Relaxed crystal structures

HoN (Fm-3m), relaxed in PBE:
{"group": "Fm-3m", "cell": {"a": 4.876}, "sites": [["Ho", "4a", 0, 0, 0], ["N", "4b", 0.5, 0.5, 0.5]]}

MoC (Fm-3m), relaxed in PBE:
{"group": "Fm-3m", "cell": {"a": 4.367}, "sites": [["Mo", "4a", 0, 0, 0], ["C", "4b", 0.5, 0.5, 0.5]]}

CrN (Fm-3m), no spin, relaxed in PBE:
{"group": "Fm-3m", "cell": {"a": 4.047}, "sites": [["Cr", "4a", 0, 0, 0], ["N", "4b", 0.5, 0.5, 0.5]]}
